Relaxed point defects in BiAlO3 (Pcca)

Each is one defect in a periodic cell, named by the atoms that it adds and removes. Nearby atoms may have rearranged, and its site needn't be the most stable one. Unless it was free, the lattice is the bulk crystal's, which may come from another functional.

Bi in place of one O atom (Al16Bi17O47, charge -1), loosely relaxed in r2SCAN:
80
Lattice="10.6711 0 0 5.3355 0 -9.9039 5.3355 10.1028 0" pbc="T T T"
O 15.325 3.881 -9.701
O 13.666 1.222 -9.598
O 10.15 3.795 -9.385
O 13.918 6.228 -9.351
O 10.013 8.945 -9.426
O 15.39 8.866 -9.393
O 8.539 1.204 -9.266
O 8.662 6.177 -9.259
Al 13.962 2.873 -9.074
Bi 17.286 10.028 -8.858
Bi 17.178 4.86 -8.788
Bi 11.902 5.204 -8.802
Bi 11.943 10.088 -8.806
Al 9.279 7.635 -8.488
Al 9.38 2.527 -8.422
Al 14.665 7.557 -8.441
O 12.978 3.369 -7.636
O 18.608 8.21 -7.493
O 10.659 1.814 -7.429
Bi 5.315 2.268 -7.441
O 16.02 6.968 -7.446
O 10.661 7.208 -7.431
O 13.395 8.171 -7.371
O 8.336 3.366 -7.235
Al 11.953 2.514 -6.444
Al 12.05 7.61 -6.372
Al 17.356 7.558 -6.428
Bi 14.818 4.853 -6.074
Bi 9.445 5.183 -6.055
Bi 14.725 10.013 -6.017
Bi 9.405 10.081 -6.024
Al 7.374 2.852 -5.796
O 12.799 1.187 -5.611
O 12.644 6.135 -5.619
O 7.434 6.216 -5.536
O 16.618 8.844 -5.457
O 11.185 3.755 -5.444
O 11.318 8.897 -5.403
O 7.643 1.178 -5.327
O 6.018 3.86 -5.158
O 8.555 3.684 -4.619
O 13.938 3.724 -4.48
O 8.567 8.844 -4.417
O 13.929 8.796 -4.43
O 10.148 1.101 -4.311
O 4.771 1.055 -4.171
O 10.048 6.133 -4.166
O 15.462 6.151 -4.239
Bi 12.087 -0.001 -3.873
Bi 12.091 4.973 -3.904
Bi 12.059 10.055 -3.763
Bi 6.672 5.222 -3.7
Al 4.088 2.524 -3.459
Al 9.388 2.51 -3.539
Al 9.387 7.628 -3.483
Al 14.711 7.555 -3.474
O 10.698 3.21 -2.556
O 2.702 2.026 -2.453
O 8.025 2.058 -2.477
O 13.369 6.989 -2.462
O 10.712 8.262 -2.493
O 16.026 8.265 -2.502
O 5.366 3.239 -2.42
O 8.04 7.15 -2.446
Al 11.958 2.519 -1.485
Al 6.65 7.633 -1.469
Al 12 7.556 -1.485
Al 6.654 2.51 -1.423
Bi 9.328 5.235 -1.272
Bi 14.636 10.084 -1.193
Bi 3.905 0.018 -1.092
Bi 3.913 5.001 -1.048
O 11.249 1.069 -0.762
O 5.943 6.164 -0.78
O 5.836 1.125 -0.66
O 11.217 6.168 -0.725
O 12.744 3.739 -0.467
O 12.75 8.823 -0.539
O 7.42 8.865 -0.518
O 7.452 3.714 -0.345

Bi in place of one O atom (Al16Bi17O47, charge -3), loosely relaxed in r2SCAN:
80
Lattice="10.6711 0 0 5.3355 0 -9.9039 5.3355 10.1028 0" pbc="T T T"
O 18.302 8.37 -9.766
O 10.1 3.661 -9.51
O 14.303 1.29 -9.429
O 15.433 3.876 -9.41
O 10.086 8.857 -9.442
O 8.614 0.926 -9.213
O 8.669 5.943 -9.103
O 13.87 6.1 -9.118
Bi 6.522 0.038 -8.87
Bi 11.848 5.08 -8.844
Bi 17.326 4.903 -8.718
Al 9.097 7.626 -8.64
Al 9.307 2.415 -8.503
Al 14.676 7.561 -8.493
Al 14.677 2.612 -8.44
Bi 17.33 9.97 -8.1
O 10.723 7.044 -7.643
O 8.029 3.151 -7.459
O 10.646 2.001 -7.354
O 5.338 2.138 -7.385
O 13.32 3.222 -7.435
O 15.981 6.964 -7.397
O 13.429 8.3 -7.436
O 8.149 8.055 -7.186
Al 12.014 7.622 -6.564
Al 6.716 2.569 -6.373
Al 12.027 2.578 -6.37
Al 17.313 7.579 -6.378
Bi 9.359 5.146 -6.167
Bi 3.942 0.044 -6.093
Bi 14.677 5.085 -6.073
Bi 14.737 10.052 -6.113
O 12.727 6.248 -5.678
O 7.429 1.164 -5.616
O 7.393 6.2 -5.584
O 11.23 8.852 -5.584
O 5.93 3.881 -5.466
O 11.223 3.893 -5.471
O 12.768 1.277 -5.409
O 16.614 8.843 -5.355
O 8.624 3.903 -4.599
O 13.851 3.878 -4.481
O 13.938 8.852 -4.461
O 4.791 1.239 -4.398
O 10.148 1.199 -4.385
O 10.037 6.26 -4.43
O 8.598 8.958 -4.408
O 15.365 6.216 -4.294
Bi 12.026 10.036 -3.965
Bi 6.708 5.117 -3.893
Bi 11.999 5.172 -3.904
Bi 11.993 0.021 -3.767
Al 9.496 2.667 -3.654
Al 4.03 2.599 -3.58
Al 9.333 7.612 -3.531
Al 14.649 7.616 -3.422
O 8.1 2.284 -2.687
O 10.802 3.277 -2.567
O 5.335 3.434 -2.648
O 2.763 2.064 -2.492
O 7.98 7.099 -2.451
O 10.718 8.118 -2.549
O 16.032 8.233 -2.494
O 13.323 7.224 -2.31
Al 6.801 2.961 -1.771
Al 12.036 2.499 -1.508
Al 6.567 7.552 -1.411
Bi 9.059 9.718 -1.23
Bi 3.818 4.968 -1.066
Al 11.849 7.668 -1.131
Bi 14.43 10.016 -1.057
Bi 9.377 5.209 -1.028
O 11.413 0.993 -0.857
Bi 6.183 0.821 -0.758
O 5.769 6.149 -0.689
O 7.47 4.085 -0.649
O 11.49 5.981 -0.644
O 2.109 3.6 -0.343
O 7.32 8.591 -0.21
O 10.092 8.177 -0.057

Bi in place of one O atom (Al16Bi17O47, charge +2, atomic moments summing to 0.8 μB), loosely relaxed in r2SCAN:
80
Lattice="10.6711 0 0 5.3355 0 -9.9039 5.3355 10.1028 0" pbc="T T T"
O 10.162 3.79 -9.45
O 15.296 3.755 -9.438
O 10.101 8.891 -9.409
O 15.401 8.89 -9.406
O 8.569 1.202 -9.318
O 13.885 1.196 -9.256
O 13.911 6.209 -9.331
O 8.639 6.151 -9.243
Al 13.759 2.925 -9.095
Bi 11.822 5.264 -8.84
Bi 17.278 10.028 -8.811
Bi 12.043 10.057 -8.824
Bi 17.378 5.069 -8.747
Al 9.402 2.523 -8.47
Al 9.278 7.634 -8.489
Al 14.668 7.575 -8.481
O 12.904 3.409 -7.621
O 16.031 7.026 -7.464
O 10.643 1.812 -7.426
O 10.637 7.142 -7.412
O 13.363 8.162 -7.417
O 18.65 8.227 -7.432
Bi 5.247 2.487 -7.28
O 8.333 3.354 -7.302
Al 11.924 2.507 -6.418
Al 12.036 7.615 -6.376
Al 17.354 7.568 -6.4
Bi 14.579 5.118 -6.133
Bi 9.533 5.218 -6.049
Bi 9.314 9.984 -6.018
Bi 14.751 9.971 -6.043
Al 7.633 2.841 -5.771
O 12.772 1.168 -5.599
O 12.621 6.122 -5.608
O 7.445 6.172 -5.604
O 7.57 1.128 -5.505
O 6.095 3.661 -5.467
O 11.182 3.737 -5.383
O 16.621 8.839 -5.42
O 11.25 8.876 -5.43
O 8.623 3.679 -4.562
O 13.946 3.803 -4.543
O 13.867 8.781 -4.475
O 4.763 1.126 -4.354
O 8.572 8.829 -4.399
O 10.102 1.089 -4.306
O 15.431 6.195 -4.342
O 10.091 6.134 -4.175
Bi 6.64 5.157 -3.859
Bi 12.027 0.027 -3.84
Bi 12.071 4.924 -3.822
Bi 12.043 10.079 -3.849
Al 4.03 2.532 -3.554
Al 9.429 2.5 -3.462
Al 14.682 7.578 -3.481
Al 9.363 7.576 -3.449
O 8.023 2.034 -2.476
O 2.688 2.065 -2.479
O 5.327 3.219 -2.516
O 10.719 3.196 -2.465
O 7.954 6.967 -2.528
O 13.358 6.986 -2.454
O 16 8.3 -2.52
O 10.661 8.224 -2.418
Al 6.61 2.525 -1.512
Al 6.631 7.616 -1.517
Al 12.007 2.52 -1.409
Al 12.016 7.577 -1.449
Bi 3.985 0.025 -1.123
Bi 9.32 0.01 -1.075
Bi 3.922 4.957 -1.13
Bi 9.402 5.15 -1.13
O 5.876 6.174 -0.813
O 5.939 1.133 -0.64
O 11.27 1.115 -0.626
O 11.278 6.194 -0.587
O 7.464 8.85 -0.577
O 12.804 8.811 -0.467
O 7.416 3.721 -0.424
O 12.741 3.79 -0.415

Bi in place of one O atom (Al16Bi17O47, charge +4, atomic moments summing to 0.8 μB), loosely relaxed in r2SCAN:
80
Lattice="10.6711 0 0 5.3355 0 -9.9039 5.3355 10.1028 0" pbc="T T T"
O 10.161 3.724 -9.463
O 10.135 8.828 -9.474
O 15.401 3.724 -9.365
O 15.471 8.844 -9.438
O 8.571 1.104 -9.312
O 13.923 1.117 -9.311
O 8.609 6.024 -9.212
O 13.893 6.162 -9.243
Al 13.915 2.844 -9.086
Bi 11.813 5.144 -8.87
Al 8.889 7.717 -8.864
Bi 11.973 10.092 -8.837
Bi 17.264 10.085 -8.812
Bi 17.3 4.889 -8.704
Al 9.278 2.518 -8.508
Al 14.504 7.674 -8.535
O 13.031 3.257 -7.603
O 13.155 8.327 -7.557
O 8.047 3.271 -7.45
O 18.425 8.157 -7.534
O 10.513 1.868 -7.399
O 15.704 7.143 -7.274
O 10.379 7.339 -7.241
Al 11.826 2.552 -6.458
Al 12.001 7.626 -6.435
Al 17.184 7.582 -6.392
Bi 14.969 2.179 -6.201
Bi 9.412 9.229 -6.217
Bi 9.437 5.335 -6.106
Bi 14.662 5.354 -6.142
Bi 14.738 10.059 -6.014
Al 7.498 2.876 -5.833
O 12.896 1.32 -5.713
O 12.721 6.211 -5.686
O 7.372 6.231 -5.621
O 7.464 1.161 -5.545
O 6.01 3.76 -5.477
O 11.193 3.877 -5.492
O 16.691 8.99 -5.467
O 11.353 8.811 -5.315
O 8.568 3.698 -4.652
O 14.02 3.784 -4.498
O 10.204 1.229 -4.415
O 15.457 6.304 -4.36
O 4.737 1.295 -4.268
O 8.642 8.79 -4.3
O 13.95 8.942 -4.316
O 10.088 6.161 -4.237
Bi 12.167 0.119 -3.921
Bi 12.075 4.961 -3.889
Bi 6.643 5.149 -3.852
Bi 6.727 0.03 -3.806
Al 9.456 2.581 -3.533
Al 14.758 7.66 -3.406
Al 4.066 2.638 -3.32
Al 9.451 7.555 -3.336
O 8.107 2.07 -2.487
O 10.776 3.279 -2.545
O 16.146 8.339 -2.501
O 2.732 2.081 -2.359
O 5.438 3.318 -2.439
O 10.798 8.217 -2.38
O 8.111 6.988 -2.32
O 13.485 7.025 -2.35
Al 6.693 2.512 -1.492
Al 11.975 2.537 -1.421
Al 12.081 7.516 -1.37
Al 6.683 7.597 -1.421
Bi 3.879 4.96 -1.098
Bi 9.398 5.17 -1.079
Bi 9.31 10.072 -1.114
Bi 14.696 10.09 -1.148
O 6.008 1.03 -0.767
O 11.252 1.059 -0.771
O 5.883 6.127 -0.785
O 11.317 6.109 -0.59
O 7.495 8.793 -0.377
O 7.477 3.664 -0.343
O 12.753 3.688 -0.327
O 12.944 8.575 -0.202

Bi in place of one O atom (Al16Bi17O47, charge -2, atomic moments summing to 0.8 μB), loosely relaxed in r2SCAN:
80
Lattice="10.6711 0 0 5.3355 0 -9.9039 5.3355 10.1028 0" pbc="T T T"
O 15.46 8.281 -9.886
O 18.298 8.407 -9.757
O 10.103 3.686 -9.514
O 15.43 3.756 -9.499
O 10.128 8.788 -9.482
O 8.598 0.93 -9.209
O 14.196 1.105 -9.175
O 8.619 5.955 -9.084
O 13.921 6.063 -9.147
Bi 6.544 0.004 -8.815
Bi 11.866 5.065 -8.844
Bi 17.292 4.875 -8.732
Al 9.123 7.616 -8.611
Al 9.309 2.431 -8.517
Al 14.655 7.543 -8.507
Al 14.688 2.574 -8.417
Bi 17.334 9.945 -8.249
O 10.696 7.05 -7.615
O 8.041 3.177 -7.469
O 10.657 2.009 -7.389
O 5.379 2.138 -7.387
O 13.331 3.222 -7.436
O 16.004 7.054 -7.417
O 13.406 8.277 -7.442
O 18.826 8.135 -7.194
Al 12.001 7.61 -6.551
Al 6.748 2.584 -6.368
Al 12.023 2.581 -6.382
Al 17.341 7.596 -6.379
Bi 9.375 5.129 -6.185
Bi 4.003 0.034 -6.055
Bi 14.678 5.09 -6.053
Bi 14.729 10.072 -6.09
O 12.71 6.238 -5.665
O 7.459 1.151 -5.632
O 7.411 6.206 -5.617
O 11.221 8.854 -5.572
O 12.764 1.233 -5.49
O 5.928 3.886 -5.47
O 11.211 3.865 -5.446
O 16.618 8.857 -5.38
O 8.602 3.883 -4.646
O 13.841 3.862 -4.502
O 13.943 8.863 -4.463
O 4.801 1.239 -4.381
O 10.136 1.196 -4.401
O 10.029 6.237 -4.411
O 8.616 8.954 -4.395
O 15.365 6.228 -4.279
Bi 6.725 5.129 -3.921
Bi 11.99 5.156 -3.89
Bi 12.043 10.036 -3.942
Bi 12.014 0.031 -3.8
Al 9.5 2.681 -3.685
Al 4.02 2.603 -3.571
Al 9.331 7.596 -3.514
Al 14.654 7.633 -3.409
O 8.109 2.332 -2.692
O 5.31 3.475 -2.657
O 10.803 3.265 -2.581
O 2.734 2.043 -2.504
O 10.701 8.12 -2.522
O 16.032 8.275 -2.484
O 7.967 7.105 -2.445
O 13.324 7.275 -2.291
Al 6.789 3.012 -1.808
Al 12.016 2.494 -1.496
Al 6.558 7.563 -1.4
Bi 9.045 9.73 -1.234
Bi 3.814 4.997 -1.062
Bi 9.382 5.142 -1.071
Al 11.846 7.677 -1.13
Bi 14.482 10.03 -1.003
Bi 6.164 0.833 -0.863
O 11.348 1.018 -0.786
O 5.77 6.154 -0.679
O 7.463 4.077 -0.637
O 11.448 5.998 -0.633
O 2.114 3.607 -0.356
O 7.344 8.583 -0.195

Bi in place of one Al atom (Al15Bi17O48, charge +2), loosely relaxed in r2SCAN:
80
Lattice="10.6711 0 0 5.3355 0 -9.9039 5.3355 10.1028 0" pbc="T T T"
O 8.599 1.187 -9.352
O 13.9 6.244 -9.381
O 8.538 6.254 -9.366
O 10.132 8.897 -9.362
O 15.442 8.911 -9.377
O 13.931 1.187 -9.324
O 10.082 3.861 -9.317
O 15.408 3.865 -9.343
Bi 12.012 0.017 -8.85
Bi 6.685 0.007 -8.824
Bi 11.993 5.03 -8.846
Bi 17.32 5.036 -8.829
Al 9.399 2.481 -8.464
Al 14.593 2.574 -8.463
Al 9.322 7.582 -8.493
Al 14.657 7.584 -8.503
O 8.037 3.162 -7.477
O 5.259 1.897 -7.445
O 10.669 1.883 -7.379
O 13.295 3.167 -7.405
O 10.598 6.927 -7.422
O 15.985 7.066 -7.408
O 13.3 8.112 -7.444
O 18.693 8.235 -7.449
Al 11.995 2.522 -6.356
Al 11.946 7.555 -6.441
Al 17.375 7.596 -6.44
Bi 9.366 5.073 -6.09
Bi 14.865 9.899 -6.054
Bi 9.31 10.092 -6.07
Bi 6.669 2.52 -6.03
Bi 14.483 5.245 -6.047
O 7.522 0.761 -5.62
O 5.8 4.258 -5.581
O 12.815 1.218 -5.458
O 7.511 6.335 -5.505
O 11.15 8.795 -5.47
O 11.186 3.825 -5.446
O 12.619 6.27 -5.434
O 16.726 8.871 -5.404
O 8.323 3.55 -4.657
O 5.015 1.483 -4.647
O 10.118 1.106 -4.434
O 13.885 3.929 -4.427
O 13.924 8.831 -4.352
O 9.938 6.069 -4.261
O 15.429 6.3 -4.348
O 8.729 9.076 -4.246
Bi 12.065 0.043 -3.772
Bi 11.945 5.001 -3.781
Bi 6.664 5.317 -3.798
Bi 12.022 9.813 -3.794
Al 9.315 2.436 -3.58
Al 4.051 2.62 -3.572
Al 9.352 7.577 -3.494
Al 14.691 7.575 -3.38
O 10.657 3.075 -2.57
O 5.395 3.206 -2.556
O 8 1.864 -2.526
O 2.739 1.977 -2.533
O 7.968 7.052 -2.492
O 10.77 8.089 -2.529
O 13.386 6.927 -2.38
O 16.021 8.228 -2.413
Al 6.683 2.528 -1.522
Al 12.018 2.523 -1.512
Al 12.038 7.534 -1.386
Al 6.669 7.611 -1.388
Bi 4.015 0.018 -1.092
Bi 9.364 0.026 -1.095
Bi 3.975 5.035 -1.094
Bi 9.325 5.043 -1.09
O 5.901 1.23 -0.588
O 11.304 1.172 -0.62
O 7.445 3.824 -0.568
O 12.707 3.879 -0.607
O 5.91 6.222 -0.595
O 12.769 8.931 -0.584
O 11.201 6.253 -0.515
O 7.478 8.903 -0.504

Bi in place of one Al atom (Al15Bi17O48, charge +1, atomic moments summing to 0.9 μB), loosely relaxed in r2SCAN:
80
Lattice="10.6711 0 0 5.3355 0 -9.9039 5.3355 10.1028 0" pbc="T T T"
O 8.589 1.189 -9.358
O 13.867 1.22 -9.413
O 10.143 3.829 -9.406
O 8.575 6.226 -9.36
O 13.907 6.244 -9.367
O 10.096 8.926 -9.354
O 15.436 8.907 -9.362
O 15.419 3.861 -9.345
Bi 6.663 0.005 -8.818
Bi 12.007 0.018 -8.847
Bi 11.997 5.027 -8.844
Bi 17.344 5.038 -8.821
Al 9.419 2.496 -8.511
Al 14.568 2.56 -8.508
Al 9.322 7.582 -8.491
Al 14.655 7.583 -8.478
O 8.102 3.248 -7.556
O 5.185 1.813 -7.514
O 18.659 8.199 -7.477
O 10.677 1.901 -7.414
O 13.278 3.151 -7.442
O 10.626 6.965 -7.443
O 15.973 7.059 -7.379
O 13.307 8.114 -7.415
Al 11.992 2.522 -6.374
Al 11.944 7.562 -6.416
Al 17.375 7.589 -6.419
Bi 6.67 2.517 -6.122
Bi 14.846 9.897 -6.054
Bi 9.37 5.072 -6.047
Bi 14.503 5.248 -6.049
Bi 9.304 10.089 -6.032
O 7.527 0.66 -5.646
O 5.792 4.346 -5.6
O 12.789 1.213 -5.469
O 11.213 3.83 -5.454
O 7.539 6.364 -5.462
O 12.623 6.281 -5.412
O 11.119 8.763 -5.419
O 16.721 8.861 -5.387
O 4.924 1.374 -4.572
O 8.416 3.666 -4.577
O 10.1 1.134 -4.443
O 13.9 3.907 -4.428
O 15.405 6.301 -4.343
O 13.949 8.834 -4.342
O 9.989 6.094 -4.242
O 8.676 9.052 -4.225
Bi 12.039 0.046 -3.774
Bi 11.967 4.997 -3.78
Bi 6.656 5.278 -3.815
Bi 12.033 9.854 -3.811
Al 9.329 2.471 -3.567
Al 4.039 2.586 -3.559
Al 9.356 7.579 -3.484
Al 14.694 7.577 -3.377
O 5.393 3.185 -2.559
O 8.004 1.881 -2.529
O 2.729 1.969 -2.507
O 10.671 3.078 -2.545
O 8.006 7.025 -2.452
O 10.744 8.12 -2.494
O 13.38 6.947 -2.376
O 16.036 8.208 -2.413
Al 6.683 2.526 -1.509
Al 12.019 2.523 -1.489
Al 6.686 7.595 -1.395
Al 12.026 7.55 -1.394
Bi 4.003 0.002 -1.095
Bi 9.347 0.024 -1.117
Bi 3.993 5.04 -1.118
Bi 9.337 5.057 -1.094
O 5.887 1.216 -0.596
O 11.286 1.174 -0.606
O 7.457 3.837 -0.577
O 12.725 3.882 -0.6
O 5.913 6.227 -0.587
O 12.766 8.93 -0.577
O 11.218 6.258 -0.516
O 7.463 8.898 -0.503
